Relaxed crystal structures

Ca3Sn (Pm-3m), relaxed in PBEsol:
{"group": "Pm-3m", "cell": {"a": 4.943}, "sites": [["Ca", "3c", 0, 0.5, 0.5], ["Sn", "1a", 0, 0, 0]]}

Mg3Sn (Pm-3m), relaxed in r2SCAN:
{"group": "Pm-3m", "cell": {"a": 4.455}, "sites": [["Mg", "3c", 0, 0.5, 0.5], ["Sn", "1a", 0, 0, 0]]}

CaSn3 (Pm-3m), relaxed in PBEsol:
{"group": "Pm-3m", "cell": {"a": 4.689}, "sites": [["Sn", "3c", 0, 0.5, 0.5], ["Ca", "1a", 0, 0, 0]]}

Cd3Sn (Pm-3m), relaxed in r2SCAN:
{"group": "Pm-3m", "cell": {"a": 4.539}, "sites": [["Cd", "3c", 0, 0.5, 0.5], ["Sn", "1a", 0, 0, 0]]}
